Relaxed structures from a DFT study of the reaction AcOH* → AcOH at a full inhibitor layer of acetic acid (bound by AcOH + OH* → C2H3O2* + H2O; 3.9 per nm²) on amorphous Ta2O5 with 4.7 OH per nm²

They can include metastable forms and reference structures, such as a clean host or a free molecule. Learned potentials proposed many of the starting structures, and made any amorphous part.

A slab (C8H18O69Ta24), relaxed in r2SCAN+rVV10 with the first 49 atoms held:
119
Lattice="11.1278 0 0 -0.443 11.4116 0 0 0 30" pbc="T T F"
H 3.724 9.519 6
H 2.882 7.387 6.176
O 2.842 9.295 6.318
O 2.924 6.495 6.567
H 0.595 9.244 6.573
H 1.854 0.684 7.546
O 0.745 9.534 7.479
H 6.773 5.905 7.679
O 9.882 7.999 7.74
O 7.698 6.181 7.752
O 4.599 10.291 7.785
O 2.536 0.328 8.125
O 4.84 5.154 8.054
Ta 2.679 9.712 8.248
Ta 3.183 6.081 8.387
O 7.596 0.341 8.471
O 9.711 10.951 8.577
H 5.228 4.593 8.747
O 1.61 5.16 8.701
O 10.525 2.332 8.774
O 10.202 5.142 8.752
Ta 9.133 6.652 8.841
O 3.209 7.957 8.753
Ta 5.841 0.005 9.033
O 1.934 2.64 8.963
Ta 10.502 9.309 9.037
O 4.866 1.625 9.154
Ta 9.224 1.087 9.33
Ta 0.371 3.85 9.551
O 7.918 2.576 9.663
O 1.227 9.525 9.707
Ta 3.028 1.444 9.814
O 8.508 8.423 9.819
O 3.427 10.754 9.916
O -0.254 7.551 10.129
O 3.652 5.793 10.381
O 8.093 5.995 10.474
O 5.946 4.169 10.618
O 5.814 10.594 10.649
Ta 7.89 4.029 10.814
O 9.86 3.814 10.904
O 9.649 0.663 11.041
O 5.704 8.032 10.97
O 10.435 9.963 11.014
O 1.763 1.004 11.234
O 3.557 2.826 11.165
O 1.224 3.877 11.188
Ta 7.494 7.897 11.373
O 2.809 8.551 11.393
Ta 4.343 4.608 11.544
Ta 0.848 8.502 11.526
Ta 4.328 9.641 11.662
Ta 0.251 0.036 12.2
O 1.112 6.825 12.45
O 7.666 9.488 12.381
O -0.068 2.044 12.525
O 8.009 3.573 12.586
O 3.638 11.088 12.641
Ta 1.968 2.691 12.726
O 0.993 9.976 12.712
O 5.416 5.445 12.882
Ta 10.065 3.604 12.976
O 2.936 4.6 12.966
O 9.994 5.472 12.961
O 9.99 8.274 13.009
O 7.685 6.876 13.065
O 4.961 8.99 13.374
O 1.6 0.881 13.673
O 3.561 2.264 13.706
O 0.807 3.925 13.835
O 9.889 11.065 13.754
Ta 1.81 5.9 13.934
Ta 8.67 9.689 13.963
O 3.132 7.175 14.057
Ta 6.574 5.813 14.319
Ta 9.699 6.835 14.279
Ta 3.389 0.422 14.381
O 9.349 3.049 14.663
O 7.449 10.769 14.918
O 0.247 6.539 15.014
O 2.952 9.921 14.965
O 5.238 0.639 15.1
O 6.412 4.04 15.107
Ta 4.184 8.52 15.053
O 8.393 5.612 15.194
O 5.667 7.022 15.29
O 8.864 8.344 15.268
H 0.067 1.237 15.71
Ta 7.995 3.434 15.921
O 2.531 5.446 15.861
O 2.698 0.89 16.133
Ta 6.111 11.315 16.142
O 5.325 9.601 16.225
O 7.503 1.751 16.387
O 3.338 7.395 16.629
C 0.398 1.018 16.727
C 3.132 6.14 16.735
H -0.075 11.344 16.841
C 1.803 1.513 16.911
H 10.864 1.498 17.442
O 9.489 3.967 17.353
O 2.131 2.378 17.686
O 7.425 4.504 17.723
H 4.732 5.316 17.794
C 3.653 5.437 17.938
O 7.434 10.755 17.88
H 3.197 4.455 18.046
O 5.922 0.267 18.132
C 8.643 4.585 18.083
C 6.535 11.172 18.658
H 3.515 6.06 18.821
H 9.299 6.4 18.874
C 9.07 5.397 19.246
H 9.973 4.983 19.688
H 8.264 5.478 19.971
C 6.647 11.059 20.137
H 6.153 10.132 20.44
H 7.691 11.011 20.437
H 6.573 0.473 20.621
